Relaxed structures: Pm-3m VTc(111) on I41/a BaMoO4(101)

5 cells of VTc(111) on 2 of BaMoO4(101), with [1-21] along [11-1]; the film is strained by +2.3% and −3.4% in the plane and +0.8% along its normal. The learned potential PET-MAD placed the film on the substrate, for up to three pairs of terminations. DFT then relaxed up to 6 Å on each side of the interface, with the rest of the substrate held and the rest of the film rigid, and the same atoms of each slab alone.

The interface (16 Ba, 16 Mo, 64 O, 35 Tc and 35 V atoms), relaxed in r2SCAN+rVV10:
166
Lattice="-2.7941 6.9035 0 -8.3823 -6.9035 0 0 0 46.08" pbc="T T F"
O -6.643 -0.126 7.052
O -1.054 -0.126 7.052
Ba -8.302 1.938 7.175
Ba -2.713 1.938 7.175
O -4.992 -2.453 7.35
O -2.198 4.451 7.35
O -7.763 -3.674 7.922
O -4.969 3.23 7.922
Mo -5.535 -0.971 8.124
Mo -2.741 5.932 8.124
O -9.715 0.104 8.386
O -4.127 0.104 8.386
O -6.934 1.824 9.373
O -1.345 1.824 9.373
Mo -8.382 -3.924 9.542
Mo -5.588 2.98 9.542
O -6.283 -1.331 9.702
O -3.488 5.572 9.702
O -9.041 -2.472 10.317
O -3.452 -2.472 10.317
O -7.056 -4.539 10.549
O -4.262 2.365 10.549
Ba -8.377 0.085 10.815
Ba -2.789 0.085 10.815
Ba -5.588 -2.768 12.087
Ba -2.794 4.136 12.087
O -6.887 1.877 12.33
O -1.299 1.877 12.33
O -10.484 -0.184 12.579
O -4.896 -0.184 12.579
O -7.69 -1.255 13.053
O -2.102 -1.255 13.053
Mo -8.382 -5.654 13.364
Mo -5.588 1.249 13.364
O -7.084 -4.467 13.595
O -4.29 2.437 13.595
O -9.681 -2.825 14.411
O -4.093 -2.825 14.411
Mo -8.382 -1.637 14.642
Mo -2.794 -1.637 14.642
O -6.28 0.867 14.954
O -0.692 0.867 14.954
O -9.074 -0.204 15.428
O -3.486 -0.204 15.428
O -7.084 -2.265 15.676
O -4.29 4.639 15.676
Ba -5.588 -4.524 15.919
Ba -2.794 2.38 15.919
Ba -5.588 -0.506 17.197
Ba -2.794 6.397 17.197
O -9.681 -2.765 17.44
O -4.093 -2.765 17.44
O -7.69 -4.826 17.689
O -4.896 2.078 17.689
O -7.69 1.007 18.163
O -2.102 1.007 18.163
Mo -8.382 -3.393 18.474
Mo -5.588 3.511 18.474
O -7.084 -2.205 18.706
O -4.29 4.699 18.706
O -9.681 -0.563 19.521
O -4.093 -0.563 19.521
Mo -8.382 0.625 19.752
Mo -2.794 0.625 19.752
O -9.074 -3.775 20.064
O -6.28 3.129 20.064
O -6.28 -4.846 20.538
O -3.486 2.058 20.538
O -7.084 -0.003 20.787
O -1.496 -0.003 20.787
Ba -5.588 -2.262 21.029
Ba -2.794 4.642 21.029
O -7.827 -2.549 22.327
Ba -5.59 1.761 22.266
Ba -8.385 -5.142 22.437
O -9.987 -0.611 22.846
O -4.209 -0.602 22.913
O -2.26 3.067 23.289
O -4.542 4.746 23.295
Mo -8.37 -1.212 23.36
O -4.303 -3.247 23.468
O -7.156 0.058 23.476
Mo -3.374 -1.81 23.916
O -1.742 0.602 24.435
O -4.445 1.659 24.592
Mo -2.737 2.05 24.677
O -8.529 -1.812 24.975
O -7.587 -4.832 25.071
Ba -2.853 5.665 25.347
O -3.378 -1.432 25.725
Ba -5.995 -0.346 25.789
O -2.533 3.127 26.117
O -7.478 1.854 26.336
Mo -6.672 -4.745 26.569
O -6.099 -2.785 26.742
O -9.451 0.113 26.825
V -3.285 -1.158 27.783
V -7.444 -2.491 28.006
V -6.812 1.856 27.973
V -2.886 3.021 27.985
V -7.993 -6.543 28.098
Tc -4.968 -2.853 28.69
Tc -8.337 -0.13 28.715
Tc -4.388 1.237 28.728
Tc -8.873 -4.291 28.769
Tc -3.867 5.375 28.778
V -5.896 -0.551 29.518
V -6.439 -4.714 29.631
V -9.82 -1.973 29.589
V -2.023 0.786 29.555
V -5.326 3.578 29.57
Tc -3.473 -1.051 30.431
Tc -7.38 -2.396 30.45
Tc -10.741 0.343 30.492
Tc -6.83 1.738 30.463
Tc -2.91 3.091 30.484
V -8.874 -4.255 31.341
V -4.945 -2.852 31.341
V -8.297 -0.119 31.345
V -4.401 1.259 31.317
V -3.856 5.404 31.351
Tc -6.44 -4.694 32.197
Tc -9.791 -1.941 32.198
Tc -5.879 -0.554 32.183
Tc -1.978 0.812 32.198
Tc -5.328 3.586 32.2
V -6.81 1.758 33.049
V -2.898 3.122 33.05
V -7.367 -2.387 33.059
V -3.456 -1.005 33.051
V -10.723 0.365 33.07
Tc -8.859 -4.226 33.95
Tc -4.947 -2.845 33.95
Tc -8.3 -0.084 33.95
Tc -4.388 1.297 33.95
Tc -3.83 5.439 33.95
V -6.43 -4.672 34.817
V -9.783 -1.911 34.817
V -5.871 -0.53 34.817
V -1.959 0.851 34.817
V -5.312 3.612 34.817
Tc -7.914 -6.502 35.672
Tc -7.356 -2.36 35.672
Tc -3.444 -0.979 35.672
Tc -6.797 1.783 35.672
Tc -2.885 3.163 35.672
V -8.84 -4.191 36.569
V -4.928 -2.81 36.569
V -8.281 -0.049 36.569
V -4.37 1.332 36.569
V -3.811 5.474 36.569
Tc -6.414 -4.641 37.41
Tc -9.767 -1.879 37.41
Tc -5.855 -0.499 37.41
Tc -1.944 0.882 37.41
Tc -5.296 3.644 37.41
V -7.901 -6.473 38.196
V -7.343 -2.331 38.196
V -3.431 -0.95 38.196
V -6.784 1.811 38.196
V -2.872 3.192 38.196
Tc -8.822 -4.148 38.927
Tc -4.911 -2.767 38.927
Tc -8.264 -0.006 38.927
Tc -4.352 1.375 38.927
Tc -3.793 5.517 38.927

The strained slab of Pm-3m VTc(111) alone (35 Tc and 35 V atoms), relaxed in r2SCAN+rVV10:
70
Lattice="-2.7941 6.9035 0 -8.3823 -6.9035 0 0 0 24" pbc="T T F"
V -7.29 -2.418 6.534
V -3.378 -1.037 6.534
V -10.643 0.344 6.534
V -6.731 1.724 6.534
V -2.819 3.105 6.534
Tc -8.774 -4.247 7.26
Tc -4.862 -2.866 7.26
Tc -8.215 -0.105 7.26
Tc -4.303 1.276 7.26
Tc -3.745 5.418 7.26
V -6.351 -4.697 7.996
V -9.704 -1.935 7.996
V -5.792 -0.555 7.996
V -1.88 0.826 7.996
V -5.233 3.587 7.996
Tc -7.279 -2.394 8.923
Tc -3.367 -1.013 8.923
Tc -10.632 0.368 8.923
Tc -6.72 1.748 8.923
Tc -2.808 3.129 8.923
V -8.77 -4.244 9.798
V -4.858 -2.863 9.798
V -8.211 -0.102 9.798
V -4.3 1.279 9.798
V -3.741 5.421 9.798
Tc -6.331 -4.688 10.673
Tc -9.684 -1.926 10.673
Tc -5.773 -0.545 10.673
Tc -1.861 0.835 10.673
Tc -5.214 3.597 10.673
V -7.258 -2.38 11.538
V -3.346 -0.999 11.538
V -10.611 0.382 11.538
V -6.699 1.762 11.538
V -2.787 3.143 11.538
Tc -8.748 -4.216 12.427
Tc -4.836 -2.835 12.427
Tc -8.189 -0.074 12.427
Tc -4.277 1.307 12.427
Tc -3.718 5.449 12.427
V -6.318 -4.662 13.295
V -9.671 -1.9 13.295
V -5.76 -0.519 13.295
V -1.848 0.861 13.295
V -5.201 3.623 13.295
Tc -7.244 -2.349 14.149
Tc -3.333 -0.968 14.149
Tc -10.597 0.412 14.149
Tc -6.685 1.793 14.149
Tc -2.774 3.174 14.149
V -8.729 -4.181 15.046
V -4.817 -2.8 15.046
V -8.17 -0.038 15.046
V -4.258 1.342 15.046
V -3.699 5.484 15.046
Tc -6.303 -4.63 15.887
Tc -9.656 -1.869 15.887
Tc -5.744 -0.488 15.887
Tc -1.832 0.893 15.887
Tc -5.185 3.654 15.887
V -7.231 -2.32 16.673
V -3.32 -0.94 16.673
V -10.584 0.441 16.673
V -6.673 1.822 16.673
V -2.761 3.202 16.673
Tc -8.711 -4.138 17.404
Tc -4.799 -2.757 17.404
Tc -8.152 0.005 17.404
Tc -4.241 1.385 17.404
Tc -3.682 5.527 17.404

The interface (16 Ba, 16 Mo, 64 O, 35 Tc and 35 V atoms), relaxed in r2SCAN+rVV10:
166
Lattice="-2.7941 6.9035 0 -8.3823 -6.9035 0 0 0 44.8" pbc="T T F"
O -6.643 -0.126 6.646
O -1.054 -0.126 6.646
Ba -8.302 1.938 6.77
Ba -2.713 1.938 6.77
O -4.992 -2.453 6.945
O -2.198 4.451 6.945
O -7.763 -3.674 7.516
O -4.969 3.23 7.516
Mo -5.535 -0.971 7.719
Mo -2.741 5.932 7.719
O -9.715 0.104 7.981
O -4.127 0.104 7.981
O -6.934 1.824 8.968
O -1.345 1.824 8.968
Mo -8.382 -3.924 9.136
Mo -5.588 2.98 9.136
O -6.283 -1.331 9.297
O -3.488 5.572 9.297
O -9.041 -2.472 9.912
O -3.452 -2.472 9.912
O -7.056 -4.539 10.144
O -4.262 2.365 10.144
Ba -8.377 0.085 10.41
Ba -2.789 0.085 10.41
Ba -5.588 -2.768 11.682
Ba -2.794 4.136 11.682
O -6.887 1.877 11.925
O -1.299 1.877 11.925
O -10.484 -0.184 12.173
O -4.896 -0.184 12.173
O -7.69 -1.255 12.647
O -2.102 -1.255 12.647
Mo -8.382 -5.654 12.959
Mo -5.588 1.249 12.959
O -7.084 -4.467 13.19
O -4.29 2.437 13.19
O -9.681 -2.825 14.006
O -4.093 -2.825 14.006
Mo -8.382 -1.637 14.237
Mo -2.794 -1.637 14.237
O -6.28 0.867 14.548
O -0.692 0.867 14.548
O -9.074 -0.204 15.023
O -3.486 -0.204 15.023
O -7.084 -2.265 15.271
O -4.29 4.639 15.271
Ba -5.588 -4.524 15.514
Ba -2.794 2.38 15.514
Ba -5.588 -0.506 16.792
Ba -2.794 6.397 16.792
O -9.681 -2.765 17.035
O -4.093 -2.765 17.035
O -7.69 -4.826 17.283
O -4.896 2.078 17.283
O -7.69 1.007 17.758
O -2.102 1.007 17.758
Mo -8.382 -3.393 18.069
Mo -5.588 3.511 18.069
O -7.084 -2.205 18.3
O -4.29 4.699 18.3
O -9.681 -0.563 19.116
O -4.093 -0.563 19.116
Mo -8.382 0.625 19.347
Mo -2.794 0.625 19.347
O -9.074 -3.775 19.659
O -6.28 3.129 19.659
O -6.28 -4.846 20.133
O -3.486 2.058 20.133
O -7.084 -0.003 20.381
O -1.496 -0.003 20.381
Ba -5.588 -2.262 20.624
Ba -2.794 4.642 20.624
Ba -8.217 -4.967 22.011
Ba -5.728 1.888 22.005
O -4.982 4.649 22.147
O -4.576 -0.593 22.311
O -10.082 -0.635 22.449
O -7.526 -2.32 22.49
Mo -2.913 -0.846 22.937
O -1.838 0.618 23.096
O -1.877 3.313 23.097
Mo -8.52 -1.05 23.265
O -4.872 -3.701 23.497
O -7.507 0.469 23.493
O -4.183 1.449 24.106
Mo -2.654 2.324 24.394
O -7.056 -5.475 24.518
O -3.055 -1.295 24.63
Mo -8.166 2.079 24.824
Ba -5.653 -1.209 24.928
Ba -3.046 6.305 24.888
O -8.631 -1.407 25.063
O -3.195 3.759 25.422
O -6.723 1.355 25.938
O -6.268 -3.483 26.014
O -1.871 1.519 25.997
Tc -8.249 -1.072 27.076
Tc -7.329 3.004 27.11
Tc -8.495 -5.271 27.238
Tc -3.82 0.315 27.198
Tc -3.514 4.304 27.267
V -6.998 -3.398 27.819
V -6.481 0.713 27.847
V -3.094 -2.044 27.975
V -2.483 2.119 27.963
V -10.368 -0.656 28.054
Tc -5.537 -1.552 28.738
Tc -9.41 -2.954 28.814
Tc -1.583 -0.231 28.848
Tc -8.845 1.199 28.787
Tc -4.978 2.551 28.818
V -8.494 -5.239 29.623
V -7.909 -1.142 29.646
V -4.03 0.27 29.577
V -7.394 2.998 29.644
V -3.465 4.373 29.732
Tc -7.004 -3.425 30.519
Tc -3.123 -2.065 30.508
Tc -6.454 0.691 30.519
Tc -2.536 2.076 30.546
Tc -10.347 -0.675 30.551
V -9.422 -2.993 31.4
V -5.518 -1.596 31.368
V -1.617 -0.218 31.387
V -8.875 1.158 31.39
V -4.974 2.514 31.388
Tc -8.504 -5.293 32.265
Tc -7.948 -1.155 32.258
Tc -4.047 0.222 32.257
Tc -7.395 2.99 32.257
Tc -3.489 4.364 32.264
V -7.022 -3.456 33.147
V -3.111 -2.075 33.147
V -10.375 -0.694 33.147
V -6.464 0.686 33.147
V -2.552 2.067 33.147
Tc -9.453 -3.014 34.018
Tc -5.541 -1.633 34.018
Tc -1.63 -0.252 34.018
Tc -8.894 1.128 34.018
Tc -4.983 2.509 34.018
V -8.529 -5.326 34.847
V -7.97 -1.184 34.847
V -4.058 0.197 34.847
V -7.411 2.958 34.847
V -3.5 4.339 34.847
Tc -7.04 -3.489 35.742
Tc -3.128 -2.108 35.742
Tc -10.393 -0.728 35.742
Tc -6.481 0.653 35.742
Tc -2.569 2.034 35.742
V -9.459 -3.024 36.669
V -5.547 -1.644 36.669
V -1.635 -0.263 36.669
V -8.9 1.118 36.669
V -4.988 2.498 36.669
Tc -8.538 -5.347 37.382
Tc -7.979 -1.205 37.382
Tc -4.067 0.176 37.382
Tc -7.42 2.937 37.382
Tc -3.508 4.318 37.382
V -7.05 -3.508 38.121
V -3.138 -2.128 38.121
V -10.403 -0.747 38.121
V -6.491 0.634 38.121
V -2.579 2.014 38.121

The strained slab of Pm-3m VTc(111) alone (35 Tc and 35 V atoms), relaxed in r2SCAN+rVV10:
70
Lattice="-2.7941 6.9035 0 -8.3823 -6.9035 0 0 0 24" pbc="T T F"
Tc -8.474 -5.21 6.538
Tc -7.914 -1.069 6.538
Tc -4.002 0.313 6.538
Tc -7.355 3.075 6.538
Tc -3.443 4.455 6.538
V -7.007 -3.391 7.27
V -3.095 -2.011 7.27
V -10.36 -0.63 7.27
V -6.448 0.751 7.27
V -2.536 2.131 7.27
Tc -9.428 -2.931 8.053
Tc -5.516 -1.551 8.053
Tc -1.605 -0.17 8.053
Tc -8.869 1.211 8.053
Tc -4.957 2.591 8.053
V -8.503 -5.25 8.89
V -7.944 -1.108 8.89
V -4.032 0.273 8.891
V -7.385 3.034 8.89
V -3.473 4.415 8.89
Tc -7.01 -3.414 9.79
Tc -3.099 -2.033 9.79
Tc -10.363 -0.652 9.79
Tc -6.452 0.728 9.79
Tc -2.54 2.109 9.79
V -9.443 -2.966 10.676
V -5.532 -1.585 10.676
V -1.62 -0.205 10.676
V -8.884 1.176 10.676
V -4.973 2.557 10.676
Tc -8.52 -5.272 11.543
Tc -7.962 -1.13 11.543
Tc -4.05 0.251 11.543
Tc -7.403 3.012 11.543
Tc -3.491 4.393 11.543
V -7.029 -3.433 12.431
V -3.117 -2.053 12.431
V -10.382 -0.672 12.431
V -6.47 0.709 12.431
V -2.558 2.09 12.431
Tc -9.46 -2.991 13.303
Tc -5.548 -1.61 13.303
Tc -1.636 -0.23 13.303
Tc -8.901 1.151 13.303
Tc -4.989 2.532 13.303
V -8.535 -5.304 14.131
V -7.976 -1.162 14.131
V -4.065 0.219 14.131
V -7.418 2.981 14.131
V -3.506 4.361 14.131
Tc -7.046 -3.467 15.026
Tc -3.134 -2.086 15.026
Tc -10.399 -0.705 15.026
Tc -6.487 0.675 15.026
Tc -2.575 2.056 15.026
V -9.465 -3.002 15.953
V -5.553 -1.621 15.953
V -1.642 -0.24 15.953
V -8.906 1.14 15.953
V -4.995 2.521 15.953
Tc -8.544 -5.324 16.666
Tc -7.985 -1.182 16.666
Tc -4.074 0.199 16.666
Tc -7.426 2.96 16.666
Tc -3.515 4.341 16.666
V -7.056 -3.486 17.406
V -3.144 -2.105 17.406
V -10.409 -0.724 17.406
V -6.497 0.656 17.406
V -2.586 2.037 17.406
